Relaxed structures from a DFT study of In on As's site near the interface of Al2O3 on In-terminated InAs(001)

They can include metastable forms and reference structures, such as a clean host or a free molecule. Learned potentials proposed many of the starting structures, and made any amorphous part.

A periodic cell (Al62As39H2In49O104, charge -1, net moment 1 μB), relaxed in r2SCAN:
256
Lattice="12.2171 0 0 0 12.2171 0 -0.1269 -0.2775 28.9809" pbc="T T T"
In 3.287 5.439 0.018
In 2.689 0.172 0.319
In 8.951 6.115 0.519
In 6.308 8.739 0.492
In 11.941 9.033 0.482
In 6.161 2.973 0.604
In 9.219 11.845 0.626
As 1.365 4.193 1.411
As 4.439 7.32 1.613
As 4.397 1.482 1.847
As 1.458 10.573 1.759
As 10.73 1.339 1.888
As 10.637 7.39 2.034
As 7.395 10.598 1.966
As 7.564 4.564 2.09
In 0.068 5.793 3.236
In 3.002 8.959 3.188
In 2.83 3.006 3.296
In 9.16 2.927 3.371
In 5.914 6.038 3.443
In 9.051 9.022 3.357
In 0.026 12.065 3.421
In 5.89 12.144 3.423
As 7.551 1.4 4.846
As 1.503 7.439 4.767
As 4.438 10.486 4.848
As 10.617 10.546 4.834
As 1.477 1.423 4.918
As 4.391 4.448 4.856
As 10.71 4.416 4.881
As 7.515 7.54 4.898
In 5.965 2.917 6.334
In 9.093 5.969 6.339
In 12.151 8.979 6.297
In 2.974 5.997 6.431
In 6.028 9.057 6.43
In 2.976 12.059 6.4
In 9.078 12.055 6.368
In 12.142 2.889 6.474
As 7.494 4.446 7.809
As 10.631 7.497 7.848
As 4.513 1.363 7.918
As 10.55 1.365 7.915
As 1.46 4.46 7.933
As 4.531 7.508 7.944
As 1.421 10.531 7.872
As 7.549 10.58 7.953
In 2.96 2.893 9.438
In 8.995 2.96 9.389
In 9.097 8.99 9.409
In 3.034 9.106 9.412
In 12.114 12.067 9.411
In 6.048 5.932 9.456
In 12.095 5.961 9.456
In 6.034 12.102 9.516
As 1.537 7.504 10.803
As 10.613 10.534 10.938
As 1.399 1.385 10.984
As 7.539 1.439 11.005
As 4.528 4.362 10.976
As 7.585 7.462 10.988
As 4.485 10.605 11.017
In 10.581 4.37 11.057
In 0.039 8.99 12.318
In 2.948 5.944 12.372
In 9.105 -0.115 12.453
In 2.959 -0.046 12.546
In 6.016 9 12.481
In 6.012 2.887 12.625
In 12.081 2.78 12.705
In 9.018 6.011 12.726
As 4.397 7.478 13.903
As 10.846 7.511 13.902
As 7.498 10.642 13.919
As 1.494 4.412 14.006
As 1.413 10.557 13.961
As 4.459 1.374 14.217
As 7.414 4.505 14.246
As 10.653 1.142 14.253
In 9.222 9.164 15.166
In 8.784 2.569 15.375
In 0.021 5.933 15.521
In 2.946 9.123 15.492
In 3.228 3.289 15.556
In 5.707 5.99 15.671
H 8.263 7.711 15.678
In 12.016 11.617 15.74
In 5.898 11.868 15.703
O 7.203 1.315 16.017
O 4.73 10.09 16.129
O 11.019 9.848 16.288
O 4.019 5.006 16.581
O 10.877 5.13 16.743
O 6.376 7.55 16.935
O 1.379 6.703 17.01
O 3.762 7.705 17.142
O 1.172 0.068 17.241
Al 5.152 8.766 17.221
O 8.288 9.817 17.265
O 2.4 2.599 17.357
O 8.928 2.664 17.432
O 1.745 9.632 17.489
Al 3.022 6.104 17.611
O 9.736 7.727 17.634
Al 7.949 8.073 17.579
Al 9.791 5.95 17.748
Al 7.258 1.353 17.782
O 11.468 1.822 17.825
O 8.142 5.34 17.839
Al 0.932 1.681 17.937
Al 10.744 9.177 17.879
O 6.013 0.072 17.953
Al 1.336 8.077 18.131
Al 1.853 11.144 18.395
O 8.662 0.463 18.46
Al 8.664 10.954 18.53
Al 8.208 3.778 18.578
O 5.685 9.624 18.62
Al 9.982 1.76 18.718
O 6.718 2.788 18.746
O 10.426 10.66 18.808
O 12.009 8.455 18.935
O 3.417 11.489 18.943
Al 2.937 3.132 18.972
O 2.597 4.866 18.976
Al 5.094 11.241 19
O 2.43 7.35 19.313
O 7.558 7.718 19.315
O 5.507 5.132 19.45
O 10.027 5.884 19.492
O 1.6 2.119 19.612
O 9.204 3.051 19.873
Al 6.379 6.51 19.896
O 0.776 11.528 19.889
O 8.033 10.226 19.96
O 4.23 2.641 20.098
Al 5.792 3.544 20.057
Al 6.567 9.163 20.197
Al 11.185 11.516 20.158
O 10.609 0.941 20.32
Al 1.942 5.698 20.438
O 0.233 6.181 20.358
O 5.269 7.823 20.368
O 11.55 3.394 20.5
Al 11.134 5.039 20.543
Al 3.56 7.917 20.547
Al 11.641 7.823 20.579
Al 9.072 6.615 20.844
O 5.545 10.795 20.774
Al 0.841 2.8 21.046
O 9.896 8.164 20.966
O 7.467 6.079 21.246
O 2.977 9.426 21.236
Al 1.533 -0.05 21.416
Al 10.094 2.402 21.373
Al 8.926 9.741 21.434
O 3.093 6.521 21.512
O 10.605 10.54 21.531
O 3.29 0.094 21.631
Al 4.223 1.651 21.649
O 6.694 3.59 21.583
O 1.723 4.231 21.586
O 5.922 1.093 21.665
O 10.118 5.527 21.883
O 7.355 8.815 21.939
Al 4.085 10.661 21.93
O 0.304 8.288 21.973
O 0.828 1.407 22.115
Al 6.596 11.743 22.243
O 8.768 1.684 22.352
O 8.275 11.175 22.35
Al 1.664 9.347 22.514
O 0.846 10.944 22.471
Al 7.073 2.182 22.611
Al 7.087 5.153 22.717
O 3.824 2.712 22.939
O 10.978 2.985 22.946
O 5.28 5.177 22.999
Al 4.036 6.421 22.971
Al 11.422 10.775 23.102
O 4.828 7.932 23.174
O 5.363 10.942 23.179
Al 1.511 4.588 23.363
O 0.139 5.622 23.416
Al 6.542 8.165 23.387
Al 8.98 0.209 23.45
O 10.853 0.227 23.507
O 8.461 4.343 23.519
Al 10.451 4.966 23.593
O 3.017 10.405 23.598
Al 12.072 1.708 23.657
O 7.157 0.586 23.792
Al 0.025 7.441 23.797
O 1.801 8.234 23.841
Al 4.79 3.741 23.919
O 2.85 5.583 24.048
O 7.236 6.627 23.966
O 6.339 2.857 24.184
O 11.499 9.38 24.176
O 1.079 3.149 24.277
O 10.476 6.742 24.289
Al 4.262 11.326 24.45
O 8.945 11.347 24.95
O 6.583 9.09 24.966
O 4.485 0.703 25.054
Al 8.347 3.636 25.124
Al 2.681 9.182 25.068
O 0.641 0.907 25.232
Al 6.493 1.292 25.334
O 10.076 4.159 25.339
Al 7.498 10.48 25.532
O 4.508 4.52 25.551
Al 3.423 5.959 25.73
O 0.38 7.53 25.682
Al 7.327 6.408 25.758
O 3.572 7.761 25.782
O 4.221 10.163 25.779
O 8.183 2.016 25.894
Al 1.317 2.47 25.881
Al 11.998 9.278 25.9
Al 10.457 6.91 26.02
O 1.449 10.157 26.002
O 7.262 4.631 26.156
Al 5.213 8.444 26.166
O 6.455 11.746 26.217
O 11.4 10.926 26.413
Al 0.694 11.787 26.41
O 5.839 6.863 26.524
O 8.752 7.122 26.477
Al 4.104 1.4 26.634
Al 9.718 11.179 26.551
O 5.651 2.249 26.713
O 2.771 2.397 26.744
Al 5.674 4.047 26.774
Al 10.9 4.048 26.874
O 10.739 8.447 26.932
O 8.435 9.974 26.927
O 0.175 3.133 27.013
O 2.299 5.648 27.053
O 11.412 5.728 27.061
Al 5.124 10.984 27.116
Al 0.771 6.607 27.16
Al 8.733 1.793 27.603
O 4.051 -0.025 27.737
O 9.53 0.228 27.696
O 5.527 9.4 27.711
Al 9.107 8.579 27.76
O 10.055 2.913 27.939
O 0.97 0.366 27.984
H 9.112 5.061 28.013
O 5.028 4.263 28.4
O 0.978 7.608 28.521
O 7.547 1.57 28.832
In 11.947 2.051 28.811
O 8.022 7.731 28.919
O 10.011 9.753 28.967

A periodic cell (Al62As39H2In49O104), relaxed in r2SCAN:
256
Lattice="12.2171 0 0 0 12.2171 0 -0.1269 -0.2775 28.9809" pbc="T T T"
In 3.288 5.436 0.019
In 2.693 0.187 0.317
In 8.936 6.133 0.549
In 6.3 8.748 0.505
In 11.94 9.035 0.501
In 6.16 2.993 0.617
In 9.222 11.835 0.631
As 1.342 4.216 1.418
As 4.415 7.338 1.619
As 1.436 10.604 1.772
As 10.701 1.36 1.891
As 4.378 1.511 1.857
As 7.375 10.618 1.972
As 7.529 4.595 2.119
As 10.605 7.429 2.068
In 0.033 5.815 3.246
In 2.97 8.98 3.192
In 2.792 3.024 3.308
In 9.122 2.944 3.378
In 9.016 9.059 3.397
In -0.007 12.096 3.432
In 5.856 12.157 3.426
In 5.862 6.057 3.467
As 1.455 7.477 4.775
As 7.502 1.427 4.854
As 1.424 1.462 4.948
As 10.666 4.439 4.891
As 4.323 4.481 4.887
As 7.462 7.568 4.918
As 4.388 10.518 4.862
As 10.567 10.613 4.867
In 5.902 2.93 6.333
In 9.043 5.989 6.339
In 12.11 9.032 6.293
In 5.963 9.08 6.443
In 2.922 12.089 6.416
In 9.025 12.124 6.411
In 12.079 2.925 6.507
In 2.888 6.029 6.455
As 7.427 4.468 7.801
As 10.568 7.556 7.829
As 4.434 1.411 7.944
As 1.36 10.573 7.901
As 10.473 1.448 7.993
As 1.354 4.526 7.991
As 4.444 7.547 7.963
As 7.478 10.621 7.957
In 5.954 5.932 9.423
In 9.034 9.035 9.39
In 2.967 9.149 9.446
In 12.047 12.11 9.435
In 2.874 2.949 9.457
In 8.885 3.046 9.466
In 12.02 6.103 9.489
In 5.949 12.122 9.513
As 7.511 7.465 10.915
As 1.47 7.576 10.889
As 7.451 1.449 11.017
As 1.28 1.48 11.001
As 4.455 4.402 11.006
As 10.541 10.549 10.953
In 10.48 4.533 11.118
As 4.438 10.624 11.051
In 9.024 -0.1 12.441
In 2.886 5.982 12.422
In 12.154 9.039 12.402
In 2.862 -0.009 12.486
In 5.959 8.955 12.507
In 5.912 2.873 12.628
In 11.96 2.875 12.741
In 8.501 6.455 13.179
As 7.445 10.637 13.938
As 1.504 4.36 14.024
As 4.318 7.49 14.009
As 10.817 7.457 14.016
As 1.281 10.712 13.967
As 10.582 1.16 14.232
As 4.395 1.316 14.203
H 7.601 7.635 14.168
As 7.269 4.425 14.319
In 9.353 9.361 15.148
In 8.741 2.56 15.376
In 2.896 9.312 15.393
In 3.225 3.204 15.575
In 0.126 5.876 15.578
In 5.868 11.886 15.708
In 5.666 6.029 15.83
In 11.979 11.822 15.854
O 7.193 1.309 16.06
O 4.697 10.074 16.175
O 11.121 9.938 16.292
O 4.052 4.823 16.626
O 6.741 7.805 16.582
O 10.985 5.183 16.86
O 1.588 6.677 16.96
Al 5.304 8.718 17.132
O 8.445 9.907 17.238
O 1.309 -0.002 17.257
O 4.293 7.32 17.336
O 2.404 2.544 17.393
O 9.047 2.672 17.413
O 9.679 7.763 17.466
O 1.876 9.523 17.464
Al 3.162 5.994 17.688
Al 9.767 5.981 17.722
Al 7.967 8.253 17.729
Al 7.242 1.313 17.816
O 11.521 1.585 17.773
O 8.153 5.302 17.8
Al 10.764 9.195 17.832
O 6.019 0.032 17.961
Al 0.999 1.581 18
Al 1.365 7.994 18.107
Al 1.929 11.041 18.399
O 8.675 0.486 18.5
Al 8.261 3.75 18.548
O 5.853 9.559 18.56
Al 8.748 10.992 18.572
Al 10.038 1.744 18.703
O 6.767 2.774 18.736
O 10.495 10.657 18.82
O 12.007 8.389 18.854
Al 2.964 3.083 18.995
O 2.628 4.812 19.027
Al 5.158 11.141 18.983
O 3.484 11.348 18.971
O 2.476 7.324 19.289
O 7.561 7.67 19.336
O 5.523 5.11 19.454
O 10.029 5.948 19.465
O 1.637 2.063 19.66
O 9.253 3.048 19.86
Al 6.37 6.485 19.946
O 8.101 10.158 19.935
O 0.838 11.487 19.878
O 4.28 2.599 20.085
Al 5.83 3.521 20.051
Al 6.598 9.14 20.243
Al 11.253 11.505 20.174
O 10.662 0.93 20.311
O 0.254 6.156 20.317
O 11.601 3.382 20.405
O 5.294 7.824 20.399
Al 11.138 5.018 20.465
Al 1.955 5.658 20.465
Al 11.661 7.791 20.544
Al 3.579 7.894 20.536
O 5.593 10.725 20.756
Al 9.095 6.6 20.87
O 9.922 8.151 20.962
Al 0.845 2.784 21.079
O 3 9.401 21.224
O 7.488 6.067 21.268
Al 1.585 -0.067 21.412
Al 10.127 2.385 21.36
Al 8.974 9.723 21.446
O 3.11 6.505 21.51
O 10.643 10.531 21.532
O 3.34 0.062 21.613
O 5.968 1.065 21.644
Al 4.267 1.618 21.639
O 6.729 3.572 21.574
O 1.726 4.215 21.616
O 10.157 5.49 21.845
O 0.332 8.277 21.925
Al 4.117 10.624 21.92
O 7.399 8.798 21.954
O 0.872 1.375 22.127
O 8.312 11.171 22.325
Al 6.633 11.733 22.26
O 8.806 1.674 22.351
Al 1.684 9.327 22.493
O 0.876 10.93 22.459
Al 7.107 2.166 22.602
Al 7.102 5.13 22.731
O 3.86 2.68 22.922
O 11.057 2.962 22.876
O 5.292 5.156 22.986
Al 4.051 6.406 22.975
Al 11.457 10.768 23.105
O 4.851 7.914 23.174
O 5.39 10.924 23.167
Al 1.515 4.587 23.387
O 0.145 5.624 23.425
Al 6.563 8.144 23.398
Al 9.013 0.195 23.452
O 10.881 0.214 23.511
O 8.497 4.334 23.509
Al 10.472 4.978 23.579
O 3.045 10.383 23.581
Al 12.111 1.687 23.657
O 7.185 0.571 23.784
Al 0.035 7.444 23.8
O 1.803 8.226 23.829
Al 4.808 3.717 23.911
O 7.249 6.602 23.972
O 2.863 5.579 24.054
O 6.369 2.846 24.167
O 11.52 9.362 24.162
O 1.095 3.14 24.289
O 10.472 6.744 24.275
Al 4.282 11.311 24.438
O 8.959 11.326 24.944
O 4.501 0.69 25.04
O 6.597 9.073 24.969
Al 8.374 3.623 25.116
Al 2.686 9.175 25.058
O 0.662 0.897 25.234
Al 6.514 1.28 25.328
O 10.114 4.13 25.308
O 4.522 4.497 25.54
Al 7.508 10.465 25.534
Al 3.452 5.952 25.738
O 0.385 7.529 25.679
Al 7.329 6.388 25.765
O 3.572 7.758 25.775
O 4.232 10.155 25.771
O 8.203 2.002 25.882
Al 1.337 2.458 25.892
Al 12.003 9.274 25.898
Al 10.455 6.909 26.011
O 1.456 10.153 25.992
O 7.281 4.612 26.151
Al 5.214 8.432 26.162
O 6.464 11.734 26.208
O 11.406 10.924 26.404
Al 0.703 11.78 26.413
O 5.82 6.834 26.501
O 8.751 7.105 26.482
Al 4.122 1.383 26.626
Al 9.723 11.169 26.558
O 5.668 2.236 26.697
O 2.792 2.382 26.751
Al 5.686 4.03 26.768
Al 10.926 4.038 26.854
O 10.73 8.449 26.913
O 8.435 9.969 26.932
O 0.201 3.133 27.022
O 11.414 5.723 27.044
O 2.312 5.652 27.055
Al 5.132 10.971 27.111
Al 0.775 6.604 27.157
Al 8.736 1.794 27.6
O 4.064 -0.036 27.738
O 9.518 0.22 27.7
O 5.532 9.385 27.705
Al 9.105 8.572 27.76
O 10.066 2.91 27.913
O 0.967 0.366 27.986
H 9.129 5.051 28.066
O 5.029 4.259 28.389
O 0.959 7.606 28.523
O 7.547 1.608 28.83
In 11.942 2.056 28.816
O 8.007 7.736 28.915
O 10.013 9.75 28.961

A periodic cell (Al62As39H2In49O104), relaxed in r2SCAN:
256
Lattice="12.2171 0 0 0 12.2171 0 -0.1269 -0.2775 28.9809" pbc="T T T"
In 3.302 5.457 0.02
O 10.139 10.071 0.035
In 2.719 0.216 0.329
In 8.961 6.149 0.546
In 6.311 8.76 0.515
In 11.95 9.055 0.489
In 6.183 3.013 0.613
In 9.214 11.893 0.629
As 1.366 4.223 1.41
As 4.438 7.342 1.625
As 1.466 10.61 1.754
As 10.726 1.387 1.886
As 4.414 1.526 1.863
As 7.391 10.64 1.973
As 7.566 4.598 2.117
As 10.64 7.436 2.061
In 0.074 5.827 3.235
In 2.998 8.991 3.186
In 2.821 3.036 3.301
In 9.156 2.956 3.388
In 9.052 9.079 3.369
In 0.021 12.099 3.41
In 5.889 12.174 3.437
In 5.908 6.065 3.458
As 1.501 7.477 4.775
As 7.548 1.428 4.868
As 1.463 1.453 4.926
As 10.712 4.449 4.885
As 4.381 4.476 4.868
As 7.516 7.577 4.9
As 4.431 10.514 4.857
As 10.609 10.612 4.861
In 5.944 2.933 6.339
In 9.092 6 6.327
In 12.15 9.027 6.291
In 2.973 6.037 6.431
In 6.029 9.089 6.429
In 2.963 12.084 6.398
In 9.074 12.117 6.418
In 12.126 2.919 6.481
As 7.468 4.49 7.796
As 10.632 7.528 7.836
As 4.493 1.38 7.931
As 1.465 4.483 7.928
As 1.407 10.573 7.889
As 10.527 1.455 7.988
As 4.525 7.55 7.951
As 7.543 10.599 7.973
In 2.933 2.903 9.447
In 8.908 3.053 9.449
In 6.007 5.939 9.447
In 12.138 6.03 9.42
In 9.108 9.006 9.407
In 3.033 9.146 9.416
In 12.095 12.107 9.424
In 6.013 12.115 9.52
As 1.556 7.535 10.817
As 10.607 10.546 10.939
As 1.348 1.434 11.016
As 7.509 1.449 11.022
As 4.509 4.362 10.977
In 10.666 4.42 11.039
As 7.595 7.437 10.975
As 4.474 10.628 11.048
In 0.043 9.02 12.315
In 9.09 -0.112 12.44
In 2.945 5.943 12.377
In 6.018 9.001 12.499
In 2.891 -0.053 12.582
In 5.942 2.855 12.632
In 12.072 2.831 12.805
In 8.862 6.09 12.88
As 10.882 7.438 13.85
As 4.39 7.478 13.905
As 7.508 10.64 13.923
As 1.361 10.559 14.018
As 1.554 4.393 14.051
As 10.627 1.133 14.243
As 4.412 1.35 14.25
As 7.34 4.456 14.271
In 9.223 9.124 15.149
In 8.758 2.538 15.368
In 0.038 5.877 15.537
In 2.929 9.102 15.513
H 8.226 7.681 15.576
In 3.215 3.234 15.67
In 5.64 5.989 15.712
In 5.87 11.84 15.703
In 11.961 11.662 15.821
O 7.166 1.3 16.013
O 4.728 10.057 16.135
O 11.006 9.815 16.26
O 4.001 4.973 16.637
O 10.828 5.074 16.677
O 1.366 6.66 17.031
O 6.4 7.526 16.95
O 3.795 7.648 17.116
O 1.218 0.033 17.243
Al 5.162 8.735 17.226
O 8.313 9.77 17.268
O 2.345 2.566 17.447
O 8.924 2.651 17.411
O 1.74 9.573 17.463
O 9.727 7.675 17.571
Al 7.953 8.045 17.611
O 11.427 1.621 17.718
Al 9.76 5.892 17.705
Al 3.011 6.081 17.683
Al 7.211 1.316 17.779
O 8.106 5.295 17.814
O 5.98 0.034 17.946
Al 10.72 9.141 17.855
Al 0.892 1.615 18.009
Al 1.305 8.037 18.14
O 8.63 0.429 18.427
Al 1.871 11.081 18.373
Al 8.667 10.926 18.524
Al 8.17 3.735 18.564
O 5.733 9.585 18.617
Al 9.961 1.71 18.656
O 6.672 2.757 18.725
O 10.43 10.636 18.781
O 11.986 8.444 18.935
O 2.56 4.829 19.036
Al 5.105 11.188 19.014
O 3.426 11.387 18.955
Al 2.824 3.082 19.091
O 2.456 7.327 19.276
O 5.488 5.106 19.45
O 9.986 5.867 19.449
O 7.605 7.661 19.352
O 1.482 2.069 19.698
O 9.13 2.95 19.847
Al 6.367 6.474 19.902
O 0.799 11.461 19.857
O 8.049 10.196 19.957
O 4.192 2.611 20.136
Al 5.757 3.513 20.056
Al 11.216 11.472 20.127
O 11.52 3.437 20.214
Al 6.58 9.141 20.222
O 10.628 0.897 20.255
O 0.216 6.209 20.355
O 5.275 7.798 20.355
Al 11.116 5.055 20.498
Al 1.888 5.628 20.492
Al 3.561 7.87 20.536
Al 11.638 7.835 20.602
Al 9.028 6.655 20.758
O 5.577 10.741 20.783
O 9.894 8.177 20.944
Al 0.589 2.751 21.189
O 3.002 9.376 21.247
Al 10.087 2.335 21.266
O 7.457 6.076 21.253
Al 1.621 -0.117 21.356
Al 8.945 9.744 21.437
O 3.063 6.489 21.511
O 10.637 10.525 21.52
O 3.374 0.014 21.611
O 5.957 1.072 21.641
O 6.7 3.581 21.57
O 1.585 4.207 21.635
Al 4.233 1.605 21.671
O 10.129 5.597 21.852
O 0.305 8.279 22.006
O 7.369 8.817 21.959
Al 4.131 10.59 21.953
O 1.04 1.304 22.15
Al 6.621 11.73 22.247
O 8.316 11.201 22.329
O 8.834 1.738 22.412
O 0.892 10.901 22.434
O 11.323 2.746 22.541
Al 1.701 9.317 22.525
Al 7.095 2.17 22.585
Al 7.072 5.163 22.713
O 3.893 2.66 22.978
O 5.264 5.175 22.98
Al 4.008 6.409 22.975
O 4.822 7.922 23.145
Al 11.475 10.754 23.082
O 5.408 10.913 23.196
Al 1.411 4.598 23.397
Al 6.532 8.167 23.403
Al 9.021 0.213 23.459
O 10.906 0.188 23.524
O 8.512 4.449 23.495
O 0.048 5.66 23.504
Al 0.003 1.571 23.613
Al 10.332 5.25 23.62
O 3.056 10.376 23.609
O 7.178 0.596 23.776
Al 0.023 7.51 23.827
Al 4.828 3.737 23.921
O 1.812 8.228 23.876
O 2.802 5.572 24.048
O 7.213 6.632 23.997
O 6.433 2.91 24.167
O 11.547 9.4 24.203
O 1.044 3.128 24.284
O 10.413 6.916 24.319
Al 4.294 11.32 24.455
O 4.529 0.702 25.049
O 6.591 9.088 24.988
O 8.959 11.353 24.951
Al 8.344 3.648 25.068
Al 2.714 9.181 25.089
O 0.744 0.857 25.224
O 10.116 4.168 25.238
Al 6.531 1.297 25.328
O 4.542 4.559 25.536
Al 7.517 10.478 25.547
Al 3.397 5.947 25.718
O 0.354 7.542 25.713
Al 7.354 6.435 25.793
O 3.612 7.746 25.781
O 4.237 10.171 25.799
O 8.219 2.028 25.863
Al 1.345 2.451 25.874
Al 12.021 9.305 25.938
O 1.479 10.143 26.044
O 7.303 4.648 26.147
Al 10.482 6.979 26.068
Al 5.239 8.442 26.211
O 6.483 11.757 26.221
O 11.426 10.953 26.434
Al 0.741 11.782 26.439
O 8.777 7.154 26.521
Al 4.137 1.424 26.618
O 5.894 6.886 26.608
Al 9.74 11.209 26.553
O 5.681 2.283 26.675
O 2.81 2.43 26.721
Al 10.929 4.044 26.789
Al 5.704 4.083 26.769
O 8.464 9.999 26.942
O 0.192 3.121 26.987
O 11.404 5.725 27.043
O 10.767 8.491 27.003
O 2.293 5.649 27.055
Al 5.143 11.007 27.124
Al 0.767 6.6 27.181
Al 8.745 1.828 27.58
O 4.079 0.011 27.739
O 9.543 0.262 27.694
O 5.541 9.428 27.736
Al 9.118 8.62 27.811
O 10.064 2.955 27.881
O 0.997 0.398 27.996
H 9.086 5.067 28.055
O 5.041 4.277 28.392
O 0.972 7.583 28.554
O 7.559 1.617 28.812
In 11.939 2.086 28.799
O 8.035 7.771 28.964
